Relaxed surfaces of CaCuAs2O7 (P21/c)

Miller indices refer to the conventional cell with roughly a = 5.4 Å, b = 8.2 Å, c = 13.7 Å, beta = 111.6°. A slab's termination, or an adsorbate's site, needn't be the most stable one. Unless it was free, the lattice is the bulk crystal's, which may come from another functional.

A (10-4) slab (32 As, 16 Ca, 16 Cu and 112 O atoms), relaxed in r2SCAN:
176
Lattice="8.2236 0 0 0 21.248 0 0 0 29.0951" pbc="T T F"
O 3.281 1.953 7.085
O 0.831 12.578 7.083
O 5.536 10.415 7.957
O 6.801 21.039 7.957
O 5.276 7.493 8.377
O 7.059 18.117 8.378
As 3.74 2.613 8.474
As 0.372 13.237 8.473
As 5.718 9.021 8.834
As 6.618 19.646 8.835
O 5.418 2.723 8.852
O 3.229 4.189 8.906
O 6.918 13.348 8.851
O 0.884 14.813 8.905
O 0.516 1.529 9.082
Cu 6.846 1.45 9.09
O 7.473 9.043 9.126
Cu 5.491 12.073 9.089
O 3.597 12.153 9.081
O 4.863 19.668 9.126
Ca 5.288 5.297 9.374
Ca 7.048 15.92 9.373
O 1.644 7.954 9.815
O 2.468 18.579 9.814
O 3.169 1.646 9.906
O 0.943 12.27 9.904
Ca 1.622 5.017 10.347
Cu 3.154 8.924 10.318
Ca 2.49 15.64 10.347
Cu 0.959 19.548 10.319
As 1.526 1.478 10.411
O 7.629 6.574 10.413
As 0.063 8.144 10.353
O 5.006 9.272 10.394
As 2.586 12.102 10.41
O 4.707 17.199 10.413
As 4.049 18.769 10.353
O 7.33 19.896 10.395
O 3.69 5.896 10.899
O 0.422 16.52 10.899
O 6.6 4.311 11.102
O 5.735 14.935 11.101
O 6.657 1.432 11.181
O 2.588 10.618 11.205
O 5.678 12.056 11.181
O 1.523 21.242 11.206
O 1.168 2.845 11.399
O 2.944 13.469 11.398
O 8.096 8.955 11.798
O 4.24 19.58 11.798
As 6.421 2.896 11.956
As 5.914 13.52 11.955
As 3.95 6.776 12.292
O 3.047 8.17 12.32
As 0.161 17.4 12.292
O 1.065 18.794 12.32
O 0.924 5.802 12.436
Cu 7.219 6.154 12.359
O 3.187 16.427 12.436
Cu 5.116 16.778 12.359
O 4.725 2.981 12.463
O 5.566 7.186 12.45
Ca 5.879 9.78 12.504
O 7.611 13.606 12.462
O 6.77 17.81 12.45
Ca 6.457 20.404 12.505
O 2.558 1.52 13.289
Ca 1.591 9.691 13.299
O 1.553 12.145 13.289
Ca 2.522 20.314 13.3
Cu 0.943 2.52 13.358
O 7.26 2.931 13.435
Cu 3.169 13.145 13.357
O 5.075 13.556 13.434
O 3.384 5.772 13.607
O 0.727 16.396 13.606
As 4.104 1.971 13.741
As 0.007 12.595 13.74
O 4.919 0.495 13.753
O 7.416 11.119 13.752
O 3.968 10.284 13.911
O 0.144 20.907 13.912
As 1.645 5.774 13.972
As 2.467 16.398 13.972
O 6.962 5.86 14.297
O 5.373 16.484 14.297
O 6.794 8.766 14.435
O 5.542 19.39 14.435
O 1.43 4.291 14.66
O 2.682 14.915 14.66
O 1.261 7.197 14.798
O 2.85 17.821 14.798
As 6.579 7.283 15.123
As 5.756 17.907 15.123
O 4.256 2.773 15.184
O 8.079 13.398 15.183
O 0.807 1.938 15.343
O 3.304 12.562 15.342
As 8.217 0.462 15.355
As 4.119 11.087 15.354
O 4.839 7.285 15.488
O 7.496 17.909 15.489
O 0.964 10.126 15.66
Cu 7.281 10.537 15.737
O 3.148 20.75 15.661
Cu 5.055 21.161 15.738
O 6.67 0.913 15.807
Ca 6.633 3.366 15.796
O 5.665 11.538 15.806
Ca 5.702 13.991 15.795
Ca 2.345 3.278 16.591
O 2.658 5.872 16.645
O 3.499 10.076 16.632
Ca 1.766 13.901 16.59
O 1.454 16.496 16.645
O 0.613 20.699 16.633
Cu 1.005 6.903 16.736
O 7.299 7.255 16.659
Cu 3.107 17.527 16.736
O 5.036 17.879 16.659
O 5.177 4.887 16.775
As 4.273 6.282 16.803
O 7.158 15.511 16.776
As 8.062 16.906 16.803
As 1.802 10.162 17.139
As 2.31 20.785 17.14
O 0.128 4.102 17.297
O 3.983 14.725 17.297
O 7.056 10.212 17.696
O 5.279 20.836 17.697
O 2.545 1.001 17.914
O 5.635 2.439 17.89
O 1.566 11.625 17.914
O 6.7 13.063 17.889
O 1.624 8.746 17.993
O 2.488 19.37 17.994
O 4.534 7.161 18.196
O 7.801 17.785 18.196
As 5.638 0.956 18.685
O 3.218 3.785 18.701
As 8.16 4.913 18.742
O 0.595 6.483 18.682
Ca 6.602 8.04 18.748
As 6.697 11.579 18.684
O 0.893 14.409 18.7
As 4.175 15.536 18.742
O 3.517 17.106 18.682
Ca 5.733 18.665 18.748
Cu 5.07 4.133 18.777
Cu 7.265 14.757 18.776
O 7.28 0.787 19.191
O 5.054 11.411 19.189
O 6.579 5.104 19.28
O 5.755 15.726 19.281
Ca 2.936 7.76 19.721
Ca 1.175 18.385 19.722
O 4.627 0.905 20.014
Cu 2.733 0.984 20.006
O 0.751 4.015 19.969
O 7.708 11.528 20.013
Cu 1.378 11.607 20.005
O 3.36 14.637 19.969
O 4.995 8.869 20.189
O 2.806 10.334 20.244
O 7.34 19.493 20.19
O 1.306 20.958 20.244
As 2.506 4.036 20.261
As 1.605 14.659 20.26
As 4.484 10.444 20.621
As 7.851 21.068 20.623
O 2.947 5.564 20.718
O 1.164 16.188 20.718
O 2.688 2.642 21.138
O 1.423 13.266 21.138
O 7.393 0.479 22.012
O 4.943 11.104 22.01

A (12-2) slab (32 As, 16 Ca, 16 Cu and 112 O atoms), relaxed in r2SCAN with the first 82 atoms held:
176
Lattice="13.6267 0 0 -4.9095 13.2483 0 0 0 29.2196" pbc="T T F"
O 9.375 0.111 11.945
Cu 9.588 6.587 11.92
O 11.683 4.289 12.04
As 8.89 1.684 12.084
O -0.849 7.901 12.128
O 5.153 0.187 12.268
Cu 3.353 3.218 12.449
Ca 0.188 5.315 12.448
O 8.115 9.738 12.515
O 2.742 11.034 12.454
As 3.581 6.203 12.641
O -0.007 10.416 12.644
O 7.365 2.048 12.734
As 6.978 8.509 12.772
O -0.184 1.342 12.888
Ca 6.681 4.765 12.862
O 9.094 4.89 12.889
O 7.662 7.01 12.886
As 8.134 12.899 12.887
O 10.11 2.337 13.184
As 10.509 4.028 13.186
O -2.646 9.917 13.187
O -4.078 12.036 13.183
Ca -1.664 12.162 13.211
O 2.561 1.63 13.339
As -1.962 8.417 13.3
O 5.023 6.511 13.428
As 1.435 10.724 13.432
Cu 6.573 0.461 13.624
O 2.274 5.893 13.618
O 10.528 7.188 13.558
Ca 4.828 11.612 13.625
O 4.773 3.491 13.804
O 5.865 9.026 13.945
As 1.036 1.994 13.989
O 6.96 12.638 14.033
O 0.55 3.567 14.127
Cu 9.055 10.34 14.152
O 1.785 9.31 14.38
O 8.292 0.189 14.461
O 1.092 11.984 14.495
O -0.407 5.862 14.725
O 10.928 4.409 14.759
O -1.1 8.536 14.84
O 5.043 1.03 15.092
Cu 5.256 7.506 15.067
As 4.558 2.604 15.231
O 7.352 5.208 15.187
O 8.446 8.82 15.275
O 0.821 1.107 15.415
Cu -0.979 4.137 15.596
Ca 9.483 6.234 15.595
O -1.59 11.953 15.601
O 3.783 10.658 15.662
As -0.751 7.123 15.788
O 9.288 11.335 15.791
O 3.033 2.967 15.881
As 2.646 9.429 15.919
As 8.711 0.57 16.034
O 9.111 2.261 16.035
Ca 2.349 5.684 16.009
O 4.762 5.81 16.036
O 3.331 7.929 16.033
O 5.778 3.256 16.331
As 6.177 4.947 16.333
O 6.649 10.836 16.334
O 5.217 12.956 16.33
As 7.333 9.337 16.447
Ca 7.63 13.081 16.358
O 11.856 2.55 16.486
O 0.691 7.431 16.575
As -2.897 11.643 16.579
O 6.196 8.108 16.705
Cu 2.241 1.38 16.771
O -2.058 6.812 16.765
Ca 0.496 12.532 16.772
O 0.441 4.41 16.951
As 10.331 2.914 17.136
O 1.533 9.945 17.092
O 7.537 0.309 17.18
O 9.845 4.487 17.274
Cu 4.723 11.259 17.299
O 12.174 2.593 7.936
O 6.832 6.498 8.414
O -2.231 11.574 8.373
O 7.94 13.01 8.391
O 7.546 3.907 8.654
Cu 5.357 7.529 8.801
As 12.67 1.33 8.871
O 2.408 3.651 8.963
O 4.922 9.337 9.024
O -1.968 6.113 9.205
O 3.635 6.781 9.154
O -1.013 8.739 9.44
Ca 4.376 4.46 9.484
As 7.523 5.386 9.521
O 7.567 10.182 9.462
O 4.224 0.318 9.583
O 0.651 1.636 9.599
Ca 9.279 11.654 9.638
Cu 7.385 2.365 9.662
Ca 11.172 3.86 9.694
As -1.273 11.882 9.665
As -2.045 7.552 9.927
O 2.009 9.057 9.928
As 1.147 3.297 9.972
O 0.235 11.114 9.959
O 6.972 0.465 10.121
O -0.242 4.188 10.06
As 6.096 9.912 10.113
O 11.496 1.428 10.151
O 9.045 5.703 10.165
As 2.463 7.483 10.21
Ca 2.734 11.163 10.186
O 5.363 2.51 10.497
O 1.255 6.44 10.596
As 5.411 0.844 10.721
O 9.038 2.572 10.655
O 6.336 5.187 10.686
Cu 6.031 12.999 10.725
O 10.287 8.036 10.853
O 5.256 11.214 10.858
Cu -0.164 9.482 10.987
O -2.266 11.851 11.011
O 6.098 8.552 11.222
O 7.782 12.513 11.29
O 1.667 3.346 11.594
O 3.882 4.885 11.627
O 3.381 7.655 11.72
O -2.697 10.191 17.5
O 3.926 1.252 17.626
O -3.198 12.961 17.592
O 6.529 5.333 17.93
O 8.213 9.294 17.998
O 2.95 5.995 18.209
Cu 0.848 8.364 18.232
O 9.055 6.632 18.361
O 4.024 9.81 18.366
As 0.183 3.754 18.498
Cu 8.28 4.847 18.494
O 7.975 12.659 18.533
O 10.182 2.026 18.565
O -0.571 11.406 18.623
O 0.231 2.088 18.722
Ca -2.05 6.683 19.034
As -1.778 10.363 19.01
O 7.725 3.17 19.069
O -1.379 4.132 19.098
As 8.215 7.934 19.107
O 5.266 12.144 19.055
O 5.835 0.41 19.159
As 4.447 1.3 19.247
O 0.45 6.732 19.261
O -1.325 8.789 19.292
As 2.729 10.294 19.293
Ca 8.048 0.738 19.525
Cu 11.836 2.233 19.558
O 4.943 2.961 19.62
O 1.37 4.28 19.637
As 1.957 5.964 19.555
Ca 5.032 6.192 19.582
Ca 1.218 0.138 19.735
As 6.788 12.46 19.699
O 6.744 7.664 19.757
O 1.697 9.107 19.78
O 2.653 11.733 20.014
O -2.95 11.065 20.066
O 9.39 8.509 20.195
O 3.186 0.947 20.257
As 6.55 3.268 20.349
Cu 8.954 10.317 20.418
O 11.675 0.691 20.566
O 6.371 4.836 20.829
O 2.915 6.272 20.847
O 7.479 11.348 20.805
O 7.047 2.005 21.284

A (11-2) slab (24 As, 12 Ca, 12 Cu and 84 O atoms), relaxed in r2SCAN with the first 58 atoms held:
132
Lattice="9.8561 0 0 -3.3938 13.715 0 0 0 29.4597" pbc="T T F"
O 6.242 11.997 12.033
O 6.415 1.935 12.121
Ca 0.972 9.729 12.109
As -1.022 4.457 12.182
Cu 8.279 1.518 12.412
O 0.618 4.644 12.446
O 1.811 7.067 12.387
O 5.844 9.071 12.811
Cu -1.817 12.197 12.844
O 4.651 6.648 12.87
Ca 5.49 3.986 13.148
As 7.484 9.258 13.075
O 0.047 11.78 13.136
O 0.22 1.718 13.223
O 3.254 3.204 13.538
O 7.885 4.39 13.544
O 7.668 0.117 13.679
Ca 4.625 11.049 13.658
Cu 1.454 5.729 13.808
O -1.871 7.891 14.024
O -2.238 10.631 14.04
O 4.909 0.138 14.133
O 3.482 8.949 14.194
As 4.024 7.39 14.262
O 2.329 11.223 14.39
As 0.98 12.23 14.448
O 0.548 9.077 14.464
O -2.737 13.068 14.638
As 6.471 0.718 14.721
As 0.39 0.98 14.738
O 6.205 2.345 14.822
As 2.488 3.183 15.012
O 2.919 6.336 14.996
O 1.139 4.189 15.07
As -0.556 8.023 15.198
O 1.953 1.56 15.327
O -0.014 6.464 15.266
O 5.706 4.782 15.419
O 5.339 7.522 15.436
Cu 2.014 9.684 15.651
O 9.05 1.581 15.781
Ca 8.699 4.364 15.802
O 5.439 11.023 15.916
O 0.214 12.208 15.922
O 3.248 13.695 16.236
O 3.421 3.633 16.324
Ca -2.022 11.427 16.312
As 5.839 6.155 16.385
Cu 5.285 3.216 16.615
O 7.479 6.342 16.649
O -1.183 8.765 16.589
Cu 8.439 0.18 17.047
O 2.85 10.769 17.014
O 1.657 8.346 17.073
As 4.49 10.956 17.278
O -2.948 13.478 17.338
O 7.081 3.416 17.426
Ca 2.495 5.684 17.351
O 1.73 8.34 7.506
O -1.037 8.264 8.304
As 0.575 8.407 8.62
O 2.914 10.626 8.775
O 7.812 4.764 8.852
Ca 8.325 2.513 9.114
Cu 1.265 11.357 9.077
O -0.125 12.546 9.069
O 6.234 1.954 9.312
O -2.845 11.861 9.413
O 2.398 1.502 9.554
Ca 7.44 9.519 9.558
O 0.582 9.749 9.788
O 0.846 7.082 9.875
O 6.619 7.293 9.884
As 7.185 5.749 10.024
O 5.121 9.479 10.096
As 2.958 0.072 10.152
As 3.862 10.598 10.155
O 4.391 12.25 10.159
O 3.724 6.883 10.324
O 9.254 0.644 10.388
O 2.306 4.814 10.505
Cu 4.209 4.866 10.474
As 6.069 12.695 10.481
As 5.431 1.838 10.744
O 4.611 0.313 10.838
As 2.119 6.482 10.821
O 6.023 4.86 10.925
O 4.229 3.005 11.07
O 8.794 3.059 11.231
O -1.419 5.87 11.279
Cu 4.965 7.963 11.419
O -1.372 13.561 11.548
Ca 1.831 2.645 11.585
O 3.087 10.402 11.63
O -1.412 9.365 11.718
O 4.88 6.048 17.742
O 0.381 5.011 17.829
O 4.839 1.852 17.912
Ca 1.637 12.768 17.875
Cu -1.498 7.45 18.041
O 4.886 9.543 18.181
O 4.53 12.354 18.229
O -0.761 12.408 18.39
O -2.556 10.553 18.535
O 2.25 1.385 18.621
As 1.348 8.931 18.638
As -1.963 13.575 18.716
As 7.254 2.718 18.979
Cu -0.741 10.547 18.985
O 1.162 10.599 18.954
O 7.464 1.054 19.072
O -0.256 8.53 19.135
As 3.903 1.626 19.308
O 8.933 3.163 19.301
As -0.395 4.815 19.305
O 8.203 5.934 19.363
As 6.139 9.664 19.436
O 6.704 8.12 19.575
O 2.622 8.331 19.584
O 2.885 5.664 19.672
O 4.463 0.196 19.905
Ca 5.884 5.894 19.902
O 6.313 3.552 20.047
O -2.766 13.458 20.148
Ca 4.999 12.9 20.346
O 3.592 2.867 20.39
Cu 2.202 4.056 20.382
O 5.512 10.648 20.607
O 0.554 4.787 20.685
As 2.893 7.006 20.84
O 4.505 7.149 21.155
O 1.737 7.073 21.953

A (014) slab (32 As, 16 Ca, 16 Cu and 112 O atoms, net moment 1.3 μB), relaxed in r2SCAN with the first 88 atoms held:
176
Lattice="5.4328 0 0 -0.7243 35.267 0 0 0 29.5965" pbc="T T F"
O -0.508 25.211 12.016
Ca 4.457 8.093 12.094
Cu 3.531 29.641 12.14
O 1.364 29.996 12.132
O 3.167 6.074 12.247
As 1.468 10.613 12.212
O 2.203 2.822 12.341
As 1.724 16.796 12.523
Ca 1.378 26.656 12.454
O 3.853 33.546 12.521
O 4.443 13.509 12.575
O 3.378 16.418 12.555
O 2.57 9.456 12.742
O -0.089 10.305 12.706
O 2.109 12.079 12.699
As 4.802 0.002 12.847
As 1.611 5.97 12.82
Cu 1.176 13.766 12.82
O 1.023 0.26 13.125
O 3.934 20.062 13.191
O 4.557 22.72 13.217
O 4.463 30.971 13.185
O 0.97 7.381 13.446
O 0.876 15.632 13.415
O 1.499 18.29 13.441
O 5.134 2.825 13.506
As 1.355 3.083 13.784
Cu 4.256 24.586 13.812
As 3.822 32.382 13.811
O 3.324 26.274 13.932
O 0.089 28.047 13.925
O 2.863 28.896 13.889
O 1.58 4.806 14.11
As 3.709 21.556 14.109
O 2.055 21.934 14.076
O 0.99 24.843 14.056
Ca 4.054 11.696 14.177
O 3.955 0.263 14.29
As 3.965 27.739 14.419
O 2.266 32.278 14.384
O 4.068 8.356 14.499
Cu 1.902 8.712 14.492
Ca 0.976 30.259 14.537
O 0.508 13.141 14.615
O -0.508 32.882 14.981
Cu 4.255 2.044 15.105
O 2.089 2.399 15.097
Ca 4.457 15.763 15.06
O 3.167 13.744 15.212
As 1.468 18.284 15.178
O 2.203 10.493 15.307
Ca 1.378 34.327 15.419
O 4.577 5.949 15.487
O 4.443 21.179 15.54
O 3.378 24.088 15.52
As 1.724 24.467 15.488
O 2.57 17.127 15.708
O -0.089 17.975 15.672
O 2.109 19.749 15.664
As 4.802 7.672 15.812
As 1.611 13.641 15.785
Cu 1.176 21.437 15.785
O 1.023 7.93 16.091
O 5.187 3.374 16.151
O 3.934 27.732 16.156
O 4.557 30.39 16.182
O 0.97 15.052 16.411
O 0.876 23.303 16.38
O 1.499 25.961 16.406
O 5.134 10.496 16.471
As 1.355 10.754 16.75
As 4.546 4.785 16.776
Cu 4.256 32.256 16.777
O 0.813 0.451 16.89
O 3.587 1.299 16.854
O 3.324 33.944 16.898
O 2.055 29.605 17.041
O 0.99 32.514 17.021
O 1.58 12.477 17.075
Ca 4.054 19.366 17.143
As 3.709 29.226 17.074
O 2.99 4.682 17.349
O 3.955 7.933 17.255
As 4.69 0.142 17.384
Ca 1.7 2.663 17.502
O 4.068 16.027 17.465
Cu 1.902 16.382 17.457
O 0.508 20.811 17.58
O 0.93 2.477 7.881
O 1.416 9.476 7.974
O 3.591 28.523 8.622
O -0.135 32.916 8.601
Ca 3.522 31.612 8.805
O 2.522 33.64 9.106
Ca 4.704 1.075 9.275
As 1.511 3.159 9.274
Cu 1.783 28.549 9.263
O 1.547 30.508 9.431
O 2.247 4.691 9.483
As 1.619 8.996 9.491
O 3.955 25.939 9.472
As 0.947 33.612 9.648
O 2.773 2.148 9.908
O 2.885 7.916 9.923
As 4.204 27.573 9.886
Cu 1.507 6.392 10.062
O 4.739 23.364 10.061
O 0.425 7.967 10.248
O 0.392 35.095 10.206
O 0.203 2.881 10.334
O 0.402 27.774 10.254
O 4.633 15.325 10.407
O 1.596 10.51 10.486
O 4.48 30.527 10.591
Cu 4.74 17.218 10.673
As 3.957 24.615 10.744
O 3.768 18.727 10.792
As 0.696 30.837 10.875
O 1.179 17.218 11.025
O 2.795 21.337 11.048
O 0.13 20.745 11.073
O 0.957 32.549 11.104
O 2.092 14.383 11.257
O 2.367 24.648 11.259
O 3.246 27.922 11.257
Ca 4.049 3.954 11.423
As 4.019 20.284 11.402
O 4.099 0.662 11.509
Cu 1.925 1.125 11.45
O 0.507 5.493 11.631
As 3.704 14.635 11.588
Ca 1.042 22.684 11.698
Ca 4.39 23.339 17.898
O 0.218 5.263 17.965
As 1.729 31.387 18.008
Cu 4.232 9.63 18.146
O 2.058 10.094 18.087
Ca 2.108 6.801 18.174
As 1.413 25.738 18.195
O 2.187 18.101 18.339
O 3.066 21.374 18.337
O 3.341 31.64 18.339
O 4.476 13.474 18.493
O 2.638 24.686 18.549
O -0.13 25.277 18.524
O 4.254 28.805 18.572
As 4.737 15.185 18.721
O 1.665 27.296 18.804
As 1.475 21.407 18.853
Cu 0.692 28.805 18.924
O 0.952 15.495 19.006
O 4.561 0.245 19.111
O 0.799 30.697 19.189
O 0.3 2.789 19.349
O 0.521 7.874 19.262
O 5.03 18.249 19.343
O 5.041 10.927 19.39
Cu 4.65 4.363 19.535
O 0.694 22.659 19.536
O 3.272 2.84 19.674
O 3.384 8.608 19.688
As 1.228 18.449 19.71
As 4.485 12.41 19.948
As 4.538 1.759 20.106
O 3.91 6.065 20.113
O 1.478 20.083 20.125
O 3.885 15.515 20.166
As 4.646 7.596 20.323
Ca 1.453 9.68 20.321
Cu 3.649 17.474 20.333
O 2.911 12.383 20.49
Ca 1.91 14.41 20.792
O 0.135 13.106 20.995
O 1.842 17.499 20.975
O 4.741 1.279 21.623
O 5.228 8.278 21.716
